Relaxed structures from a DFT study of the etch step *RuBr + *Br → RuBr2(g) (the Ru is an adatom, and takes Br from the terrace) on Ru(0001) with 1.0 Br per nm² on its terrace

They can include metastable forms and reference structures, such as a clean host or a free molecule. Learned potentials proposed many of the starting structures, and made any amorphous part.

A slab (2 Br and 65 Ru atoms), relaxed in r2SCAN+rVV10 with the first 32 atoms held:
67
Lattice="10.788 0 0 -5.394 9.3427 0 0 0 22.5" pbc="T T F"
Ru 0 1.557 6
Ru 2.697 1.557 6
Ru 5.394 1.557 6
Ru 8.091 1.557 6
Ru -1.348 3.893 6
Ru 1.349 3.893 6
Ru 4.046 3.893 6
Ru 6.743 3.893 6
Ru -2.697 6.229 6
Ru 0 6.229 6
Ru 2.697 6.229 6
Ru 5.394 6.229 6
Ru -4.045 8.564 6
Ru -1.348 8.564 6
Ru 1.349 8.564 6
Ru 4.046 8.564 6
Ru 1.349 0.779 8.126
Ru 4.045 0.779 8.126
Ru 6.743 0.779 8.126
Ru 9.44 0.779 8.126
Ru 0 3.114 8.126
Ru 2.697 3.114 8.126
Ru 5.394 3.114 8.126
Ru 8.091 3.114 8.126
Ru -1.348 5.45 8.126
Ru 1.349 5.45 8.126
Ru 4.046 5.45 8.126
Ru 6.743 5.45 8.126
Ru -2.697 7.786 8.126
Ru 0 7.786 8.126
Ru 2.697 7.786 8.126
Ru 5.394 7.786 8.126
Ru 2.697 1.554 10.241
Ru 1.343 3.901 10.245
Ru 4.044 3.887 10.249
Ru 5.402 6.233 10.244
Ru -4.052 8.566 10.241
Ru 1.344 8.566 10.247
Ru -0.008 1.566 10.256
Ru 5.398 1.567 10.257
Ru 8.083 1.556 10.257
Ru -1.345 3.897 10.252
Ru 6.728 3.897 10.258
Ru -2.692 6.222 10.263
Ru -0.014 6.237 10.258
Ru 2.687 6.228 10.25
Ru -1.344 8.552 10.261
Ru 4.045 8.568 10.256
Ru 1.348 0.795 12.315
Ru 4.056 0.757 12.315
Ru 6.749 0.796 12.308
Ru 9.422 0.786 12.297
Ru -0.006 3.105 12.302
Ru 2.582 3.054 12.326
Ru 8.075 3.115 12.307
Ru -1.363 5.432 12.297
Ru 6.749 5.443 12.309
Ru 4.061 5.616 12.334
Ru -2.707 7.78 12.312
Ru 0.025 7.792 12.294
Ru 2.714 7.802 12.304
Ru 5.363 7.764 12.296
Ru 5.526 3.047 12.397
Ru 1.326 5.464 12.36
Ru 3.868 3.996 13.997
Br -2.718 9.312 14.396
Br 1.732 5.206 14.929

A slab (2 Br and 65 Ru atoms), relaxed in r2SCAN+rVV10 with the first 32 atoms held:
67
Lattice="10.788 0 0 -5.394 9.3427 0 0 0 22.5" pbc="T T F"
Ru 0 1.557 6
Ru 2.697 1.557 6
Ru 5.394 1.557 6
Ru 8.091 1.557 6
Ru -1.348 3.893 6
Ru 1.349 3.893 6
Ru 4.046 3.893 6
Ru 6.743 3.893 6
Ru -2.697 6.229 6
Ru 0 6.229 6
Ru 2.697 6.229 6
Ru 5.394 6.229 6
Ru -4.045 8.564 6
Ru -1.348 8.564 6
Ru 1.349 8.564 6
Ru 4.046 8.564 6
Ru 1.349 0.779 8.126
Ru 4.045 0.779 8.126
Ru 6.743 0.779 8.126
Ru 9.44 0.779 8.126
Ru 0 3.114 8.126
Ru 2.697 3.114 8.126
Ru 5.394 3.114 8.126
Ru 8.091 3.114 8.126
Ru -1.348 5.45 8.126
Ru 1.349 5.45 8.126
Ru 4.046 5.45 8.126
Ru 6.743 5.45 8.126
Ru -2.697 7.786 8.126
Ru 0 7.786 8.126
Ru 2.697 7.786 8.126
Ru 5.394 7.786 8.126
Ru 8.09 1.552 10.233
Ru -2.7 6.228 10.237
Ru -0.012 6.233 10.246
Ru 5.401 6.233 10.245
Ru 0.001 1.549 10.251
Ru 2.695 1.545 10.263
Ru 5.388 1.549 10.252
Ru -1.35 3.897 10.256
Ru 1.352 3.889 10.257
Ru 4.039 3.887 10.257
Ru 6.739 3.897 10.256
Ru 2.693 6.242 10.256
Ru -4.038 8.571 10.26
Ru -1.36 8.572 10.258
Ru 1.344 8.556 10.252
Ru 4.047 8.557 10.254
Ru 1.351 0.757 12.299
Ru 4.036 0.755 12.299
Ru 6.747 0.755 12.329
Ru 9.429 0.756 12.329
Ru 0.002 3.135 12.291
Ru 5.387 3.136 12.291
Ru 8.088 3.125 12.317
Ru 1.193 5.395 12.336
Ru 4.196 5.394 12.337
Ru -1.337 5.459 12.3
Ru 6.724 5.46 12.301
Ru -2.699 7.774 12.305
Ru -0.026 7.793 12.303
Ru 5.415 7.794 12.303
Ru 2.693 3.095 12.354
Ru 2.694 7.853 12.367
Ru 2.695 6.002 14.012
Br 8.085 1.598 14.395
Br 2.687 3.534 14.922

A slab (2 Br and 65 Ru atoms), relaxed in r2SCAN+rVV10 with the first 32 atoms held:
67
Lattice="10.788 0 0 -5.394 9.3427 0 0 0 22.5" pbc="T T F"
Ru 0 1.557 6
Ru 2.697 1.557 6
Ru 5.394 1.557 6
Ru 8.091 1.557 6
Ru -1.348 3.893 6
Ru 1.349 3.893 6
Ru 4.046 3.893 6
Ru 6.743 3.893 6
Ru -2.697 6.229 6
Ru 0 6.229 6
Ru 2.697 6.229 6
Ru 5.394 6.229 6
Ru -4.045 8.564 6
Ru -1.348 8.564 6
Ru 1.349 8.564 6
Ru 4.046 8.564 6
Ru 1.349 0.779 8.126
Ru 4.045 0.779 8.126
Ru 6.743 0.779 8.126
Ru 9.44 0.779 8.126
Ru 0 3.114 8.126
Ru 2.697 3.114 8.126
Ru 5.394 3.114 8.126
Ru 8.091 3.114 8.126
Ru -1.348 5.45 8.126
Ru 1.349 5.45 8.126
Ru 4.046 5.45 8.126
Ru 6.743 5.45 8.126
Ru -2.697 7.786 8.126
Ru 0 7.786 8.126
Ru 2.697 7.786 8.126
Ru 5.394 7.786 8.126
Ru 0 1.557 10.245
Ru 5.383 1.557 10.248
Ru 6.739 3.893 10.234
Ru -2.704 6.234 10.245
Ru -0.009 6.238 10.245
Ru 5.397 6.243 10.241
Ru 2.694 1.545 10.259
Ru 8.097 1.553 10.252
Ru -1.343 3.888 10.255
Ru 1.347 3.889 10.256
Ru 4.037 3.886 10.253
Ru 2.698 6.233 10.253
Ru -4.041 8.575 10.261
Ru -1.36 8.573 10.265
Ru 1.348 8.559 10.258
Ru 4.04 8.562 10.26
Ru 6.748 0.736 12.294
Ru 1.332 0.768 12.304
Ru 4.044 0.755 12.3
Ru 9.433 0.759 12.306
Ru -0.015 3.123 12.305
Ru 5.404 3.127 12.312
Ru 8.096 3.113 12.317
Ru 1.199 5.394 12.335
Ru 4.137 5.419 12.315
Ru -1.314 5.471 12.289
Ru 6.725 5.457 12.322
Ru -2.694 7.793 12.301
Ru -0.018 7.802 12.31
Ru 5.405 7.811 12.305
Ru 2.683 3.091 12.356
Ru 2.695 7.929 12.395
Ru 2.699 6.015 14.013
Br 6.77 3.88 14.396
Br 2.618 3.561 14.926

A slab (2 Br and 65 Ru atoms, net moment 1.5 μB), relaxed in r2SCAN+rVV10 with the first 32 atoms held:
67
Lattice="10.788 0 0 -5.394 9.3427 0 0 0 22.5" pbc="T T F"
Ru 0 1.557 6
Ru 2.697 1.557 6
Ru 5.394 1.557 6
Ru 8.091 1.557 6
Ru -1.348 3.893 6
Ru 1.349 3.893 6
Ru 4.046 3.893 6
Ru 6.743 3.893 6
Ru -2.697 6.229 6
Ru 0 6.229 6
Ru 2.697 6.229 6
Ru 5.394 6.229 6
Ru -4.045 8.564 6
Ru -1.348 8.564 6
Ru 1.349 8.564 6
Ru 4.046 8.564 6
Ru 1.349 0.779 8.126
Ru 4.045 0.779 8.126
Ru 6.743 0.779 8.126
Ru 9.44 0.779 8.126
Ru 0 3.114 8.126
Ru 2.697 3.114 8.126
Ru 5.394 3.114 8.126
Ru 8.091 3.114 8.126
Ru -1.348 5.45 8.126
Ru 1.349 5.45 8.126
Ru 4.046 5.45 8.126
Ru 6.743 5.45 8.126
Ru -2.697 7.786 8.126
Ru 0 7.786 8.126
Ru 2.697 7.786 8.126
Ru 5.394 7.786 8.126
Ru 0 1.556 10.246
Ru 5.383 1.556 10.249
Ru 6.739 3.893 10.234
Ru -2.703 6.234 10.246
Ru -0.011 6.238 10.244
Ru 5.4 6.243 10.241
Ru 2.694 1.547 10.26
Ru 8.097 1.552 10.253
Ru -1.344 3.888 10.255
Ru 1.346 3.889 10.258
Ru 4.038 3.886 10.254
Ru 2.698 6.233 10.252
Ru -4.041 8.575 10.261
Ru -1.36 8.573 10.265
Ru 1.349 8.557 10.257
Ru 4.04 8.561 10.26
Ru 6.749 0.732 12.294
Ru 1.332 0.767 12.305
Ru 4.043 0.754 12.301
Ru 9.433 0.755 12.307
Ru -0.015 3.121 12.304
Ru 5.405 3.125 12.312
Ru 8.096 3.113 12.316
Ru 1.203 5.401 12.329
Ru 4.134 5.424 12.309
Ru -1.313 5.469 12.287
Ru 6.725 5.454 12.319
Ru -2.694 7.793 12.301
Ru -0.017 7.801 12.31
Ru 5.402 7.811 12.306
Ru 2.684 3.096 12.357
Ru 2.694 7.911 12.39
Ru 2.695 5.998 14.054
Br 6.771 3.879 14.395
Br 2.638 3.548 14.931

A molecule (2 Br and 1 Ru atoms, net moment 4 μB), relaxed in r2SCAN+rVV10:
3
pbc="F F F"
Ru 0.001 -0.002 -0.007
Br -2.149 -0.997 0.007
Br 2.148 1 0

A slab (2 Br and 65 Ru atoms), relaxed in r2SCAN+rVV10 with the first 32 atoms held:
67
Lattice="10.788 0 0 -5.394 9.3427 0 0 0 22.5" pbc="T T F"
Ru 0 1.557 6
Ru 2.697 1.557 6
Ru 5.394 1.557 6
Ru 8.091 1.557 6
Ru -1.348 3.893 6
Ru 1.349 3.893 6
Ru 4.046 3.893 6
Ru 6.743 3.893 6
Ru -2.697 6.229 6
Ru 0 6.229 6
Ru 2.697 6.229 6
Ru 5.394 6.229 6
Ru -4.045 8.564 6
Ru -1.348 8.564 6
Ru 1.349 8.564 6
Ru 4.046 8.564 6
Ru 1.349 0.779 8.126
Ru 4.045 0.779 8.126
Ru 6.743 0.779 8.126
Ru 9.44 0.779 8.126
Ru 0 3.114 8.126
Ru 2.697 3.114 8.126
Ru 5.394 3.114 8.126
Ru 8.091 3.114 8.126
Ru -1.348 5.45 8.126
Ru 1.349 5.45 8.126
Ru 4.046 5.45 8.126
Ru 6.743 5.45 8.126
Ru -2.697 7.786 8.126
Ru 0 7.786 8.126
Ru 2.697 7.786 8.126
Ru 5.394 7.786 8.126
Ru -0.004 1.546 10.231
Ru 5.39 1.56 10.249
Ru 2.704 6.238 10.231
Ru 4.037 8.569 10.243
Ru 2.694 1.57 10.266
Ru 8.088 1.56 10.254
Ru -1.347 3.892 10.266
Ru 1.341 3.897 10.253
Ru 4.032 3.889 10.266
Ru 6.735 3.896 10.256
Ru -2.704 6.232 10.257
Ru 0.002 6.227 10.266
Ru 5.399 6.232 10.262
Ru -4.046 8.558 10.261
Ru -1.355 8.569 10.256
Ru 1.345 8.565 10.253
Ru 1.34 0.743 12.294
Ru 4.045 0.766 12.298
Ru 6.733 0.784 12.3
Ru 9.444 0.797 12.299
Ru -0.125 3.001 12.35
Ru 5.405 3.121 12.298
Ru 8.062 3.085 12.305
Ru 4.071 5.475 12.294
Ru 6.714 5.454 12.298
Ru 1.385 5.614 12.349
Ru -2.714 7.808 12.297
Ru 0.01 7.825 12.305
Ru 2.684 7.772 12.299
Ru 5.376 7.795 12.3
Ru 2.737 3.091 12.381
Ru -1.379 5.468 12.378
Ru 0.744 4.241 14.128
Br 2.743 3.09 14.926
Br -1.258 5.398 14.944

A slab (2 Br and 65 Ru atoms), relaxed in r2SCAN+rVV10 with the first 32 atoms held:
67
Lattice="10.788 0 0 -5.394 9.3427 0 0 0 22.5" pbc="T T F"
Ru 0 1.557 6
Ru 2.697 1.557 6
Ru 5.394 1.557 6
Ru 8.091 1.557 6
Ru -1.348 3.893 6
Ru 1.349 3.893 6
Ru 4.046 3.893 6
Ru 6.743 3.893 6
Ru -2.697 6.229 6
Ru 0 6.229 6
Ru 2.697 6.229 6
Ru 5.394 6.229 6
Ru -4.045 8.564 6
Ru -1.348 8.564 6
Ru 1.349 8.564 6
Ru 4.046 8.564 6
Ru 1.349 0.779 8.126
Ru 4.045 0.779 8.126
Ru 6.743 0.779 8.126
Ru 9.44 0.779 8.126
Ru 0 3.114 8.126
Ru 2.697 3.114 8.126
Ru 5.394 3.114 8.126
Ru 8.091 3.114 8.126
Ru -1.348 5.45 8.126
Ru 1.349 5.45 8.126
Ru 4.046 5.45 8.126
Ru 6.743 5.45 8.126
Ru -2.697 7.786 8.126
Ru 0 7.786 8.126
Ru 2.697 7.786 8.126
Ru 5.394 7.786 8.126
Ru -2.7 6.225 10.242
Ru -0.025 6.237 10.228
Ru 2.7 6.228 10.246
Ru 5.399 6.231 10.235
Ru -0.005 1.554 10.25
Ru 2.7 1.557 10.264
Ru 5.391 1.552 10.257
Ru 8.089 1.553 10.251
Ru -1.347 3.893 10.252
Ru 1.348 3.887 10.256
Ru 4.043 3.908 10.272
Ru 6.737 3.895 10.253
Ru -4.036 8.57 10.261
Ru -1.353 8.571 10.27
Ru 1.359 8.557 10.264
Ru 4.047 8.557 10.256
Ru 1.336 0.757 12.298
Ru 4.045 0.77 12.301
Ru 6.736 0.806 12.301
Ru 9.444 0.775 12.296
Ru -0.046 3.096 12.302
Ru 5.426 3.118 12.305
Ru 8.089 3.113 12.296
Ru -1.35 5.434 12.297
Ru 1.18 5.37 12.309
Ru 6.715 5.45 12.304
Ru -2.703 7.772 12.3
Ru -0.005 7.801 12.337
Ru 5.424 7.798 12.293
Ru 2.705 3.087 12.383
Ru 4.196 5.425 12.369
Ru 2.713 7.829 12.371
Ru 2.588 5.57 14.117
Br 1.533 7.824 14.619
Br 2.687 3.267 14.965

A slab (2 Br and 65 Ru atoms), relaxed in r2SCAN+rVV10 with the first 32 atoms held:
67
Lattice="10.788 0 0 -5.394 9.3427 0 0 0 22.5" pbc="T T F"
Ru 0 1.557 6
Ru 2.697 1.557 6
Ru 5.394 1.557 6
Ru 8.091 1.557 6
Ru -1.348 3.893 6
Ru 1.349 3.893 6
Ru 4.046 3.893 6
Ru 6.743 3.893 6
Ru -2.697 6.229 6
Ru 0 6.229 6
Ru 2.697 6.229 6
Ru 5.394 6.229 6
Ru -4.045 8.564 6
Ru -1.348 8.564 6
Ru 1.349 8.564 6
Ru 4.046 8.564 6
Ru 1.349 0.779 8.126
Ru 4.045 0.779 8.126
Ru 6.743 0.779 8.126
Ru 9.44 0.779 8.126
Ru 0 3.114 8.126
Ru 2.697 3.114 8.126
Ru 5.394 3.114 8.126
Ru 8.091 3.114 8.126
Ru -1.348 5.45 8.126
Ru 1.349 5.45 8.126
Ru 4.046 5.45 8.126
Ru 6.743 5.45 8.126
Ru -2.697 7.786 8.126
Ru 0 7.786 8.126
Ru 2.697 7.786 8.126
Ru 5.394 7.786 8.126
Ru -1.374 3.902 10.228
Ru 1.352 3.892 10.246
Ru 4.051 3.896 10.235
Ru 6.74 3.89 10.241
Ru 0 1.551 10.256
Ru 2.695 1.572 10.272
Ru 5.389 1.559 10.253
Ru 8.093 1.558 10.252
Ru -2.702 6.235 10.269
Ru 0.01 6.222 10.263
Ru 2.699 6.221 10.256
Ru 5.404 6.234 10.261
Ru -4.042 8.564 10.264
Ru -1.352 8.559 10.257
Ru 1.347 8.56 10.252
Ru 4.041 8.561 10.25
Ru 4.078 0.783 12.304
Ru 6.741 0.778 12.296
Ru 9.393 0.761 12.302
Ru -0.169 3.035 12.309
Ru 5.367 3.114 12.304
Ru 8.09 3.099 12.297
Ru 6.736 5.436 12.299
Ru -1.353 5.465 12.338
Ru 4.076 5.462 12.293
Ru -2.698 7.778 12.301
Ru -0.005 7.814 12.301
Ru 2.701 7.782 12.296
Ru 5.382 7.764 12.298
Ru 1.356 0.752 12.383
Ru 2.848 3.09 12.37
Ru 1.365 5.493 12.371
Ru 1.241 3.234 14.117
Br 0.173 5.485 14.613
Br 1.333 0.93 14.965
